Relaxed point defects in GeGa2Te2 (P-3m1)

Each is one defect in a periodic cell, named by the atoms that it adds and removes. Nearby atoms may have rearranged, and its site needn't be the most stable one. Unless it was free, the lattice is the bulk crystal's, which may come from another functional.

One Ga vacancy (Ga27Ge14Te28, charge +1), relaxed in r2SCAN+rVV10:
69
Lattice="8.1242 7.0358 0 10.1552 -3.5179 0 4.0621 0 -20.1169" pbc="T T T"
Ge 10.063 -1.19 -19.753
Ge 12.129 2.417 -19.742
Ge 16.205 2.323 -19.608
Ge 20.27 2.342 -19.615
Ge 8.064 2.36 -19.563
Ge 14.168 5.857 -19.584
Ge 13.941 -1.041 -19.49
Ga 10.334 -1.267 -17.348
Ga 12.323 2.241 -17.331
Ga 16.345 2.197 -17.144
Ga 8.162 2.339 -17.125
Ga 10.368 5.777 -17.147
Ga 14.3 5.777 -17.134
Te 12.854 -0.374 -16.943
Te 4.21 0.026 -16.086
Te 8.339 -0.093 -16.04
Te 10.326 3.352 -15.995
Te 14.293 3.39 -15.991
Te 18.414 3.466 -16.039
Te 16.357 -0.071 -15.876
Te 6.096 -1.155 -12.646
Te 10.165 -1.161 -12.642
Te 14.197 -1.155 -12.646
Te 8.119 2.358 -12.63
Te 12.189 2.351 -12.62
Te 16.247 2.356 -12.632
Te 10.16 5.875 -12.643
Ga 4.063 0.006 -11.388
Ga 8.127 -0.008 -11.377
Ga 12.18 -0.007 -11.36
Ga 16.23 -0.009 -11.378
Ga 10.151 3.518 -11.375
Ga 14.219 3.527 -11.376
Ga 18.282 3.519 -11.382
Ga 4.067 0.018 -8.967
Ga 8.128 0.018 -8.954
Ga 6.099 3.537 -8.954
Ga 14.227 3.532 -8.953
Ga 18.282 3.529 -8.959
Ga 12.183 0.014 -8.944
Ga 10.15 3.531 -8.947
Te 12.189 -2.352 -7.695
Te 6.09 1.175 -7.693
Te 10.153 1.175 -7.679
Te 14.215 1.174 -7.691
Te 8.121 4.698 -7.683
Te 12.189 4.696 -7.701
Te 16.253 4.692 -7.69
Te 8.023 0.036 -3.997
Te 12.133 0.005 -3.956
Te 14.139 3.549 -3.987
Te 6.026 3.566 -3.987
Te 10.09 3.551 -4.026
Te 18.246 3.592 -4.009
Te 3.894 0.081 -3.831
Ga 8.069 -2.335 -2.774
Ga 10.084 1.195 -2.779
Ga 8.07 4.747 -2.78
Ga 6.01 1.218 -2.722
Ga 14.154 1.202 -2.713
Ga 12.097 4.691 -2.734
Ga 12.004 -2.264 -2.527
Ge 8.034 -2.342 -0.341
Ge 6.023 1.21 -0.299
Ge 10.096 1.244 -0.346
Ge 14.182 1.189 -0.269
Ge 12.098 4.683 -0.299
Ge 8.085 4.774 -0.337
Ge 1.87 1.261 -0.04

One Ga vacancy (Ga27Ge14Te28, charge -1), relaxed in r2SCAN+rVV10:
69
Lattice="8.1242 7.0358 0 10.1552 -3.5179 0 4.0621 0 -20.1169" pbc="T T T"
Ge 10.154 -1.183 -19.697
Ge 14.211 -1.187 -19.706
Ge 8.12 2.333 -19.696
Ge 12.182 2.336 -19.703
Ge 16.246 2.332 -19.702
Ge 20.311 2.335 -19.709
Ge 14.213 5.852 -19.705
Ga 10.167 -1.177 -17.263
Ga 14.217 -1.19 -17.273
Ga 8.13 2.336 -17.262
Ga 12.189 2.342 -17.268
Ga 16.256 2.341 -17.266
Ga 20.334 2.347 -17.276
Ga 14.218 5.87 -17.273
Te 4.068 -0.016 -15.982
Te 8.126 -0.023 -15.999
Te 12.196 -0.017 -16.001
Te 16.242 -0.025 -16.009
Te 10.158 3.513 -16.005
Te 14.219 3.514 -16.013
Te 18.297 3.496 -16.01
Te 16.236 2.37 -12.663
Te 10.164 -1.186 -12.525
Te 8.091 2.356 -12.53
Te 12.195 2.397 -12.532
Te 14.184 -1.33 -12.082
Te 5.931 -1.066 -12.029
Te 10.33 5.952 -12.024
Ga 16.237 0.089 -11.267
Ga 18.196 3.469 -11.253
Ga 8.194 -0.001 -11.226
Ga 12.142 0.077 -11.238
Ga 10.109 3.441 -11.215
Ga 14.278 3.465 -11.234
Ga 4.064 -0.007 -10.034
Ga 6.14 3.599 -8.855
Ga 8.202 0.052 -8.814
Ga 12.123 0.051 -8.83
Ga 10.167 3.434 -8.802
Ga 14.255 3.45 -8.827
Ga 18.213 3.533 -8.842
Te 12.352 -2.452 -8.026
Te 5.918 1.09 -8.04
Te 12.213 4.859 -7.98
Te 14.208 1.129 -7.54
Te 8.158 4.691 -7.544
Te 16.237 4.708 -7.541
Te 10.162 1.151 -7.41
Te 4.056 0.02 -4.117
Te 8.104 0.022 -4.086
Te 12.184 0.002 -4.084
Te 6.089 3.526 -4.092
Te 10.166 3.543 -4.088
Te 14.197 3.539 -4.097
Te 18.281 3.54 -4.096
Ga 8.11 -2.342 -2.839
Ga 2.033 1.165 -2.824
Ga 6.069 1.174 -2.823
Ga 10.147 1.178 -2.834
Ga 14.211 1.179 -2.832
Ga 8.122 4.697 -2.838
Ga 12.183 4.715 -2.822
Ge 8.125 -2.335 -0.403
Ge 2.034 1.182 -0.392
Ge 6.093 1.184 -0.391
Ge 10.158 1.182 -0.398
Ge 14.223 1.182 -0.397
Ge 8.128 4.702 -0.404
Ge 12.191 4.702 -0.389

One Ge vacancy (Ga28Ge13Te28, charge -2), loosely relaxed in r2SCAN+rVV10:
69
Lattice="8.1242 7.0358 0 10.1552 -3.5179 0 4.0621 0 -20.1169" pbc="T T T"
Ge 10.086 -1.183 -19.672
Ge 12.173 2.409 -19.65
Ga 14.166 -1.123 -19.576
Ge 8.165 2.316 -19.628
Ge 20.266 2.329 -19.605
Ge 16.257 2.384 -19.634
Ge 14.203 5.846 -19.612
Ga 10.176 -1.151 -17.246
Ga 12.166 2.286 -17.223
Ga 16.309 2.261 -17.204
Ga 8.135 2.358 -17.194
Ga 10.242 5.844 -17.169
Ga 14.176 5.827 -17.178
Te 12.447 -0.187 -16.481
Te 16.081 -0.171 -16.33
Te 4.091 0.054 -16.086
Te 8.136 -0.042 -15.984
Te 14.238 3.43 -16.003
Te 18.314 3.509 -15.992
Te 10.172 3.467 -15.929
Te 10.164 -1.162 -12.564
Te 14.22 -1.16 -12.593
Te 12.182 2.342 -12.562
Te 16.252 2.343 -12.561
Te 8.123 2.35 -12.551
Te 10.153 5.869 -12.556
Te 6.097 -1.169 -12.545
Ga 4.056 0.009 -11.301
Ga 8.133 -0.009 -11.288
Ga 12.198 -0.014 -11.295
Ga 16.235 -0.013 -11.292
Ga 10.154 3.509 -11.287
Ga 14.218 3.495 -11.292
Ga 18.279 3.513 -11.292
Ga 4.072 0.013 -8.879
Ga 8.142 0.009 -8.872
Ga 12.198 0.011 -8.876
Ga 6.1 3.527 -8.87
Ga 10.172 3.523 -8.867
Ga 14.229 3.52 -8.873
Ga 18.288 3.529 -8.875
Te 12.193 -2.347 -7.599
Te 6.105 1.165 -7.601
Te 10.169 1.164 -7.588
Te 14.223 1.166 -7.586
Te 8.135 4.687 -7.6
Te 12.203 4.691 -7.598
Te 16.255 4.686 -7.594
Te 8.137 0.008 -3.975
Te 12.16 0.017 -3.958
Te 3.989 0.068 -3.976
Te 10.123 3.516 -4.021
Te 6.083 3.552 -4.034
Te 14.228 3.572 -3.981
Te 18.278 3.577 -3.974
Ga 6.078 1.184 -2.759
Ga 12.141 4.715 -2.771
Ga 10.141 1.182 -2.655
Ga 14.212 1.197 -2.731
Ga 8.109 4.718 -2.75
Ga 8.129 -2.329 -2.633
Ga 1.978 1.215 -2.59
Ge 12.146 4.719 -0.358
Ge 6.126 1.189 -0.338
Ge 14.201 1.171 -0.305
Ge 8.097 4.758 -0.326
Ge 8.109 -2.319 -0.187
Ge 10.155 1.228 -0.219
Ge 2.005 1.213 -0.139

One Ge vacancy (Ga28Ge13Te28, charge -1, atomic moments summing to 0.7 μB), relaxed in r2SCAN+rVV10:
69
Lattice="8.1242 7.0358 0 10.1552 -3.5179 0 4.0621 0 -20.1169" pbc="T T T"
Ge 10.068 -1.197 -19.76
Ge 12.163 2.429 -19.745
Ge 8.081 2.329 -19.597
Ge 16.209 2.342 -19.635
Ge 20.251 2.343 -19.644
Ge 14.185 5.87 -19.608
Ga 13.952 -1.049 -19.426
Ga 10.299 -1.223 -17.35
Ga 12.293 2.255 -17.33
Ga 16.331 2.223 -17.181
Ga 8.157 2.359 -17.159
Ga 10.333 5.803 -17.192
Ga 14.268 5.795 -17.166
Te 12.766 -0.331 -16.876
Te 4.174 0.042 -16.1
Te 8.293 -0.067 -16.037
Te 10.298 3.391 -16.002
Te 14.279 3.412 -16
Te 18.386 3.488 -16.047
Te 16.339 -0.056 -15.925
Te 6.1 -1.162 -12.551
Te 14.204 -1.16 -12.568
Te 8.124 2.351 -12.551
Te 16.254 2.356 -12.553
Te 10.159 5.861 -12.561
Te 10.176 -1.162 -12.548
Te 12.187 2.341 -12.538
Ga 4.057 -0.001 -11.3
Ga 8.132 -0.007 -11.285
Ga 12.193 -0.01 -11.262
Ga 16.236 -0.007 -11.296
Ga 10.152 3.508 -11.278
Ga 14.221 3.512 -11.284
Ga 18.289 3.509 -11.287
Ga 4.066 0.012 -8.881
Ga 8.132 0.012 -8.867
Ga 6.101 3.531 -8.875
Ga 10.167 3.523 -8.856
Ga 14.22 3.526 -8.865
Ga 18.289 3.529 -8.868
Ga 12.192 0.01 -8.848
Te 12.195 -2.355 -7.589
Te 6.092 1.172 -7.601
Te 10.155 1.166 -7.577
Te 14.226 1.169 -7.587
Te 8.127 4.689 -7.595
Te 12.194 4.697 -7.589
Te 16.252 4.686 -7.596
Te 8.051 0.033 -3.981
Te 10.094 3.546 -4.033
Te 6.041 3.571 -3.996
Te 14.163 3.552 -3.998
Te 18.254 3.603 -3.985
Te 12.132 0.01 -3.944
Te 3.918 0.088 -3.854
Ga 12.112 4.696 -2.753
Ga 8.085 4.753 -2.769
Ga 8.071 -2.334 -2.716
Ga 6.033 1.219 -2.72
Ga 10.098 1.206 -2.72
Ga 14.162 1.202 -2.714
Ga 12.038 -2.27 -2.487
Ge 8.064 -2.33 -0.293
Ge 6.06 1.21 -0.299
Ge 10.115 1.207 -0.294
Ge 14.177 1.171 -0.275
Ge 12.103 4.693 -0.326
Ge 8.086 4.784 -0.333
Ge 1.856 1.276 -0.008

One Te vacancy (Ga28Ge14Te27, charge +2), relaxed in r2SCAN+rVV10:
69
Lattice="8.1242 7.0358 0 10.1552 -3.5179 0 4.0621 0 -20.1169" pbc="T T T"
Ge 14.214 -1.217 -19.809
Ge 20.344 2.362 -19.816
Ge 14.175 5.873 -19.807
Ge 10.143 -1.169 -19.713
Ge 8.141 2.342 -19.706
Ge 12.178 2.323 -19.705
Ge 16.245 2.337 -19.683
Ga 14.211 -0.8 -17.428
Ga 20.031 2.161 -17.434
Ga 14.533 5.671 -17.428
Ga 10.19 -1.199 -17.287
Ga 8.112 2.312 -17.279
Ga 12.178 2.38 -17.275
Ga 16.269 2.322 -17.238
Te 16.242 -0.071 -15.955
Te 8.127 -0.035 -15.984
Te 12.184 -0.018 -15.977
Te 10.156 3.545 -15.968
Te 14.215 3.528 -15.961
Te 18.345 3.494 -15.971
Te 6.081 -1.156 -12.512
Te 10.157 -1.164 -12.514
Te 14.213 -1.178 -12.517
Te 8.12 2.361 -12.512
Te 12.18 2.359 -12.519
Te 16.247 2.355 -12.511
Te 10.168 5.881 -12.516
Ga 8.118 -0.003 -11.255
Ga 12.188 -0.001 -11.256
Ga 16.235 -0.004 -11.25
Ga 14.211 3.517 -11.252
Ga 4.058 -0.002 -11.23
Ga 10.153 3.523 -11.25
Ga 18.284 3.51 -11.25
Ga 4.072 0.005 -8.817
Ga 8.134 0.009 -8.834
Ga 12.196 0.009 -8.835
Ga 6.105 3.521 -8.83
Ga 10.166 3.517 -8.83
Ga 14.218 3.523 -8.834
Ga 18.29 3.526 -8.83
Te 12.192 -2.348 -7.568
Te 6.105 1.165 -7.568
Te 10.163 1.161 -7.572
Te 14.227 1.166 -7.577
Te 8.134 4.684 -7.577
Te 12.189 4.68 -7.568
Te 16.25 4.683 -7.582
Te 4.063 0.014 -4.094
Te 8.12 0.038 -4.099
Te 12.181 0.025 -4.08
Te 6.071 3.536 -4.102
Te 10.154 3.532 -4.104
Te 14.198 3.539 -4.086
Te 18.279 3.538 -4.111
Ga 8.12 -2.327 -2.887
Ga 2.027 1.175 -2.87
Ga 8.114 4.694 -2.888
Ga 6.084 1.184 -2.846
Ga 10.146 1.185 -2.846
Ga 14.212 1.186 -2.845
Ga 12.163 4.701 -2.844
Ge 8.096 -2.309 -0.452
Ge 8.127 4.662 -0.453
Ge 2.068 1.205 -0.435
Ge 6.097 1.187 -0.413
Ge 10.162 1.202 -0.397
Ge 14.207 1.184 -0.395
Ge 12.196 4.696 -0.394

One Te vacancy (Ga28Ge14Te27, charge -2), loosely relaxed in r2SCAN+rVV10:
69
Lattice="8.1242 7.0358 0 10.1552 -3.5179 0 4.0621 0 -20.1169" pbc="T T T"
Ge 10.154 -1.179 -19.684
Ge 16.278 2.338 -19.675
Ge 8.125 2.351 -19.664
Ge 12.209 2.368 -19.688
Ge 14.183 -1.143 -19.637
Ge 20.462 2.426 -19.583
Ge 14.205 5.833 -19.64
Ga 13.86 -1.606 -17.207
Ga 9.989 -1.253 -17.233
Ga 16.327 2.218 -17.239
Ga 8.122 2.326 -17.219
Ga 12.168 2.324 -17.241
Ga 13.669 5.757 -17.202
Ga 11.138 6.411 -17.234
Te 18.524 3.401 -16.165
Te 16.085 -0.194 -16.098
Te 7.838 -0.089 -16.107
Te 10.2 3.65 -16.135
Te 12.008 -0.01 -16.023
Te 14.282 3.4 -16.012
Te 6.069 -1.157 -12.573
Te 10.131 -1.172 -12.607
Te 14.203 -1.183 -12.594
Te 8.121 2.354 -12.613
Te 12.176 2.362 -12.589
Te 16.247 2.353 -12.585
Te 10.156 5.881 -12.586
Ga 4.043 -0.005 -11.291
Ga 8.116 0.005 -11.326
Ga 12.164 -0.009 -11.341
Ga 16.244 -0.015 -11.336
Ga 10.142 3.514 -11.321
Ga 14.208 3.508 -11.316
Ga 18.273 3.519 -11.316
Ga 4.06 0.018 -8.876
Ga 8.136 0.019 -8.904
Ga 12.195 0.002 -8.918
Ga 6.105 3.517 -8.915
Ga 10.166 3.528 -8.899
Ga 14.223 3.523 -8.899
Ga 18.3 3.535 -8.896
Te 12.189 -2.336 -7.598
Te 6.102 1.169 -7.62
Te 10.174 1.166 -7.63
Te 14.226 1.157 -7.638
Te 8.127 4.689 -7.637
Te 12.193 4.688 -7.621
Te 16.255 4.69 -7.636
Te 8.127 0.055 -4.1
Te 6.075 3.539 -4.093
Te 14.209 3.527 -4.078
Te 10.173 3.551 -4.13
Te 18.288 3.564 -4.086
Te 4.058 0.029 -4.029
Te 12.237 0.041 -3.979
Ga 8.128 4.69 -2.859
Ga 8.107 -2.307 -2.836
Ga 6.102 1.197 -2.778
Ga 10.154 1.215 -2.798
Ga 12.175 4.688 -2.784
Ga 2.011 1.181 -2.732
Ga 14.285 1.216 -2.699
Ge 8.139 -2.301 -0.421
Ge 10.179 1.199 -0.368
Ge 8.155 4.717 -0.447
Ge 2.009 1.191 -0.308
Ge 6.107 1.203 -0.344
Ge 12.188 4.714 -0.349
Ge 14.335 1.243 -0.245

One Te vacancy (Ga28Ge14Te27, charge -1, atomic moments summing to 0.6 μB), relaxed in r2SCAN+rVV10:
69
Lattice="8.1242 7.0358 0 10.1552 -3.5179 0 4.0621 0 -20.1169" pbc="T T T"
Ge 10.15 -1.18 -19.685
Ge 14.176 -1.194 -19.659
Ge 8.127 2.348 -19.675
Ge 16.27 2.329 -19.68
Ge 12.198 2.357 -19.69
Ge 14.176 5.845 -19.705
Ge 20.424 2.393 -19.627
Ga 12.205 2.328 -17.25
Ga 16.352 2.254 -17.252
Ga 13.766 5.839 -17.261
Ga 10.99 6.337 -17.26
Ga 13.946 -1.576 -17.212
Ga 10.034 -1.213 -17.244
Ga 8.149 2.378 -17.24
Te 16.12 -0.158 -16.088
Te 7.897 -0.034 -16.112
Te 18.539 3.443 -16.147
Te 10.25 3.684 -16.126
Te 12.065 -0.019 -16.013
Te 14.288 3.487 -16.038
Te 6.068 -1.157 -12.569
Te 10.133 -1.17 -12.588
Te 14.205 -1.189 -12.578
Te 8.122 2.353 -12.596
Te 12.176 2.36 -12.579
Te 16.245 2.353 -12.576
Te 10.159 5.885 -12.575
Ga 4.047 -0.009 -11.278
Ga 8.111 0.002 -11.316
Ga 12.169 -0.009 -11.329
Ga 16.243 -0.014 -11.325
Ga 10.142 3.518 -11.315
Ga 14.207 3.512 -11.312
Ga 18.272 3.517 -11.308
Ga 4.059 0.014 -8.864
Ga 8.132 0.017 -8.894
Ga 12.19 0 -8.906
Ga 6.103 3.516 -8.903
Ga 10.161 3.517 -8.895
Ga 14.218 3.52 -8.894
Ga 18.288 3.529 -8.888
Te 12.181 -2.342 -7.599
Te 6.099 1.168 -7.613
Te 10.169 1.16 -7.619
Te 14.221 1.156 -7.634
Te 8.129 4.683 -7.63
Te 12.185 4.681 -7.619
Te 16.245 4.688 -7.63
Te 8.119 0.044 -4.082
Te 6.064 3.527 -4.094
Te 10.167 3.511 -4.076
Te 14.191 3.533 -4.053
Te 18.278 3.552 -4.078
Te 4.053 0.019 -4.032
Te 12.226 0.038 -3.99
Ga 8.113 4.678 -2.872
Ga 8.099 -2.316 -2.836
Ga 2.014 1.182 -2.764
Ga 6.09 1.189 -2.783
Ga 10.148 1.164 -2.768
Ga 12.156 4.695 -2.772
Ga 14.273 1.209 -2.719
Ge 8.132 4.701 -0.461
Ge 8.116 -2.325 -0.425
Ge 6.102 1.194 -0.354
Ge 2.019 1.196 -0.34
Ge 10.169 1.176 -0.332
Ge 14.306 1.224 -0.274
Ge 12.181 4.707 -0.333

One interstitial Ga atom (Ga29Ge14Te28, charge +3), relaxed in r2SCAN+rVV10:
71
Lattice="8.1242 7.0358 0 10.1552 -3.5179 0 4.0621 0 -20.1169" pbc="T T T"
Ge 8.112 2.338 -20.062
Ge 10.135 -1.174 -19.828
Ge 14.215 -1.171 -19.844
Ge 12.163 2.343 -19.838
Ge 16.237 2.337 -19.831
Ge 20.292 2.336 -19.832
Ge 14.213 5.863 -19.823
Ga 8.116 2.323 -17.688
Ga 14.16 -1.257 -17.405
Ga 10.224 -1.178 -17.388
Ga 12.271 2.28 -17.4
Ga 16.26 2.438 -17.389
Ga 20.255 2.421 -17.39
Ga 14.124 5.821 -17.385
Te 16.298 -0.042 -16.293
Te 8.104 0.05 -16.255
Te 10.1 3.46 -16.303
Te 4.026 -0.035 -16.077
Te 12.219 -0.03 -16.086
Te 14.208 3.505 -16.07
Te 18.256 3.539 -16.06
Ga 8.123 2.381 -14.523
Te 6.098 -1.172 -12.437
Te 10.149 -1.187 -12.438
Te 14.215 -1.172 -12.431
Te 12.175 2.331 -12.438
Te 16.244 2.335 -12.435
Te 10.16 5.848 -12.432
Te 8.117 2.335 -11.816
Ga 4.069 -0.009 -11.155
Ga 12.166 -0.021 -11.155
Ga 14.207 3.497 -11.161
Ga 18.28 3.483 -11.159
Ga 8.122 -0.246 -11.032
Ga 16.046 0.095 -11.025
Ga 10.343 3.605 -11.031
Ga 4.066 -0.005 -8.736
Ga 12.203 -0.017 -8.735
Ga 14.228 3.501 -8.727
Ga 18.293 3.514 -8.744
Ga 8.127 -0.058 -8.628
Ga 6.067 3.537 -8.622
Ga 10.206 3.52 -8.626
Te 12.19 -2.37 -7.486
Te 10.169 1.135 -7.469
Te 6.088 1.151 -7.467
Te 8.14 4.682 -7.472
Te 14.175 1.17 -7.42
Te 16.264 4.61 -7.434
Te 12.241 4.697 -7.436
Te 4.047 0.023 -4.163
Te 8.147 0.003 -4.182
Te 18.236 3.518 -4.179
Te 14.2 3.582 -4.167
Te 12.169 0.031 -4.144
Te 6.087 3.544 -4.146
Te 10.138 3.549 -4.132
Ga 1.982 1.165 -2.972
Ga 6.111 1.161 -2.972
Ga 14.206 1.225 -2.965
Ga 8.117 -2.333 -2.921
Ga 10.138 1.191 -2.916
Ga 8.105 4.706 -2.906
Ga 12.167 4.718 -2.914
Ge 8.115 -2.325 -0.472
Ge 1.992 1.164 -0.547
Ge 6.119 1.163 -0.55
Ge 10.146 1.196 -0.476
Ge 14.207 1.227 -0.54
Ge 8.117 4.713 -0.467
Ge 12.177 4.705 -0.48

One interstitial Ga atom (Ga29Ge14Te28, charge -1), loosely relaxed in r2SCAN+rVV10:
71
Lattice="8.1242 7.0358 0 10.1552 -3.5179 0 4.0621 0 -20.1169" pbc="T T T"
Ge 14.2 -1.19 -19.758
Ge 12.174 2.33 -19.758
Ge 10.146 -1.185 -19.736
Ge 8.114 2.337 -19.723
Ge 16.231 2.33 -19.743
Ge 20.3 2.335 -19.743
Ge 14.205 5.851 -19.723
Ga 10.17 -1.189 -17.305
Ga 14.214 -1.186 -17.334
Ga 8.142 2.345 -17.294
Ga 12.196 2.347 -17.335
Ga 16.243 2.347 -17.322
Ga 20.325 2.352 -17.318
Ga 14.22 5.859 -17.293
Te 8.138 -0.019 -16.053
Te 12.201 -0.003 -16.07
Te 16.232 -0.016 -16.085
Te 10.186 3.517 -16.063
Te 14.217 3.498 -16.05
Te 18.279 3.48 -16.059
Te 4.062 -0.007 -16.042
Te 8.148 2.702 -12.954
Te 10.382 -1.293 -12.845
Te 6.205 -1.098 -12.571
Te 14.279 -1.085 -12.568
Te 12.225 2.421 -12.504
Te 16.226 2.431 -12.534
Te 10.205 5.951 -12.452
Ga 8.638 0.282 -11.488
Ga 12.173 -0.004 -11.371
Ga 10.09 3.511 -11.367
Ga 16.348 -0.003 -11.31
Ga 4.147 0.074 -11.273
Ga 18.251 3.59 -11.3
Ga 14.27 3.653 -11.249
Ga 6.503 0.934 -10.246
Ga 12.077 -0.047 -8.943
Ga 10.046 3.374 -8.941
Ga 18.198 3.51 -8.865
Ga 4.057 0.022 -8.778
Ga 6.078 3.492 -8.829
Ga 14.208 3.52 -8.831
Ga 7.99 -0.317 -8.658
Te 14.118 1.112 -7.689
Te 12.09 4.625 -7.677
Te 12.1 -2.375 -7.624
Te 10.096 1.078 -7.582
Te 8.128 4.648 -7.622
Te 5.901 1.267 -7.256
Te 16.221 4.38 -7.318
Te 4.027 0.003 -4.108
Te 8.094 0.01 -4.1
Te 12.171 0.007 -4.102
Te 10.128 3.532 -4.111
Te 14.169 3.522 -4.099
Te 18.274 3.527 -4.087
Te 6.074 3.552 -4.101
Ga 8.091 -2.355 -2.861
Ga 6.057 1.183 -2.856
Ga 10.134 1.174 -2.859
Ga 2.015 1.174 -2.832
Ga 14.192 1.171 -2.838
Ga 8.107 4.689 -2.836
Ga 12.148 4.694 -2.836
Ge 8.113 -2.339 -0.433
Ge 2.032 1.181 -0.408
Ge 6.08 1.184 -0.426
Ge 10.149 1.179 -0.433
Ge 14.209 1.182 -0.413
Ge 8.121 4.704 -0.415
Ge 12.177 4.702 -0.409

One interstitial Ga atom (Ga29Ge14Te28, charge -3), loosely relaxed in r2SCAN+rVV10:
71
Lattice="8.1242 7.0358 0 10.1552 -3.5179 0 4.0621 0 -20.1169" pbc="T T T"
Ge 14.251 -1.206 -19.564
Ge 16.28 2.335 -19.589
Ge 20.365 2.347 -19.585
Ge 14.234 5.853 -19.569
Ge 10.134 -1.161 -19.461
Ge 12.232 2.293 -19.492
Ge 8.199 2.361 -19.469
Ga 14.263 -1.164 -17.156
Ga 16.298 2.341 -17.17
Ga 20.361 2.362 -17.177
Ga 14.263 5.876 -17.153
Ga 10.125 -1.136 -17.059
Ga 12.232 2.303 -17.085
Ga 8.214 2.391 -17.063
Te 4.101 -0.001 -15.902
Te 16.281 0.015 -15.874
Te 14.285 3.505 -15.899
Te 18.315 3.493 -15.892
Te 12.228 -0.053 -15.84
Te 8.107 0.032 -15.8
Te 10.25 3.56 -15.839
Te 12.076 2.32 -12.75
Te 6.113 -1.212 -12.664
Te 10.13 -1.174 -12.572
Te 14.194 -1.173 -12.559
Te 16.228 2.327 -12.589
Te 8.067 2.406 -12.635
Te 10.16 5.849 -12.607
Ga 14.101 3.441 -11.472
Ga 4.103 -0.052 -11.377
Ga 8.084 0.041 -11.398
Ga 12.155 0.037 -11.352
Ga 16.22 -0.006 -11.294
Ga 10.135 3.487 -11.345
Ga 18.285 3.49 -11.34
Ga 14.039 3.436 -9.084
Ga 4.063 -0.03 -8.979
Ga 8.045 0.063 -8.999
Ga 12.183 -0.01 -8.939
Ga 10.06 3.44 -8.912
Ga 6.084 3.512 -8.875
Ga 18.269 3.49 -8.929
Te 16.06 4.667 -7.964
Te 12.218 -2.373 -7.708
Te 14.189 1.173 -7.653
Te 12.126 4.636 -7.709
Te 6.053 1.148 -7.631
Te 10.11 1.074 -7.638
Te 8.102 4.673 -7.599
Te 9.961 -2.953 -5.547
Te 4.085 0.007 -3.889
Te 8.12 -0.002 -3.88
Te 12.234 -0.019 -3.886
Te 6.1 3.506 -3.898
Te 10.165 3.496 -3.906
Te 14.261 3.548 -3.891
Ga 18.326 3.481 -3.127
Ga 10.181 1.144 -2.684
Ga 14.234 1.174 -2.668
Ga 8.146 4.69 -2.65
Ga 12.21 4.679 -2.682
Ga 8.199 -2.368 -2.597
Ga 2.034 1.142 -2.589
Ga 6.112 1.165 -2.638
Ge 8.085 -2.283 -0.173
Ge 2.149 1.226 -0.175
Ge 6.132 1.184 -0.196
Ge 10.193 1.159 -0.241
Ge 14.275 1.189 -0.23
Ge 8.167 4.62 -0.217
Ge 12.214 4.714 -0.238

One interstitial Ga atom (Ga29Ge14Te28, charge +2, atomic moments summing to 0.7 μB), relaxed in r2SCAN+rVV10:
71
Lattice="8.1242 7.0358 0 10.1552 -3.5179 0 4.0621 0 -20.1169" pbc="T T T"
Ge 8.115 2.339 -19.999
Ge 10.146 -1.176 -19.837
Ge 14.204 -1.179 -19.839
Ge 12.17 2.341 -19.833
Ge 16.237 2.344 -19.836
Ge 20.296 2.346 -19.836
Ge 14.206 5.858 -19.83
Ga 8.125 2.339 -17.615
Ga 10.221 -1.188 -17.406
Ga 14.159 -1.241 -17.41
Ga 12.253 2.293 -17.405
Ga 16.258 2.427 -17.408
Ga 20.28 2.417 -17.404
Ga 14.141 5.83 -17.402
Te 16.263 -0.02 -16.273
Te 10.132 3.491 -16.26
Te 8.114 0.013 -16.248
Te 4.04 -0.026 -16.085
Te 12.204 -0.025 -16.093
Te 14.212 3.507 -16.092
Te 18.268 3.525 -16.084
Ga 8.106 2.367 -14.458
Te 6.098 -1.172 -12.455
Te 14.217 -1.176 -12.45
Te 12.174 2.334 -12.457
Te 10.155 5.847 -12.454
Te 10.15 -1.181 -12.448
Te 16.246 2.331 -12.447
Te 8.12 2.334 -11.695
Ga 4.065 -0.014 -11.172
Ga 12.175 -0.018 -11.169
Ga 14.207 3.497 -11.176
Ga 18.281 3.489 -11.173
Ga 8.118 -0.27 -11.022
Ga 16.028 0.101 -11.019
Ga 10.366 3.62 -11.024
Ga 4.064 -0.008 -8.752
Ga 18.288 3.515 -8.756
Ga 12.203 -0.014 -8.75
Ga 14.225 3.503 -8.739
Ga 8.12 -0.085 -8.63
Ga 10.238 3.529 -8.63
Ga 6.04 3.557 -8.625
Te 12.19 -2.37 -7.503
Te 10.164 1.131 -7.489
Te 6.083 1.157 -7.488
Te 8.148 4.679 -7.495
Te 14.152 1.182 -7.411
Te 16.263 4.59 -7.425
Te 12.258 4.713 -7.422
Te 4.044 0.027 -4.162
Te 8.138 0.009 -4.188
Te 6.082 3.539 -4.156
Te 18.253 3.521 -4.177
Te 14.191 3.56 -4.156
Te 12.164 0.023 -4.148
Te 10.136 3.544 -4.133
Ga 6.105 1.164 -2.96
Ga 8.112 -2.336 -2.937
Ga 1.99 1.172 -2.949
Ga 10.136 1.183 -2.912
Ga 14.202 1.203 -2.946
Ga 8.098 4.702 -2.91
Ga 12.164 4.719 -2.912
Ge 8.117 -2.326 -0.506
Ge 2 1.172 -0.529
Ge 6.113 1.172 -0.541
Ge 10.148 1.19 -0.481
Ge 14.21 1.218 -0.527
Ge 8.114 4.71 -0.481
Ge 12.18 4.71 -0.487
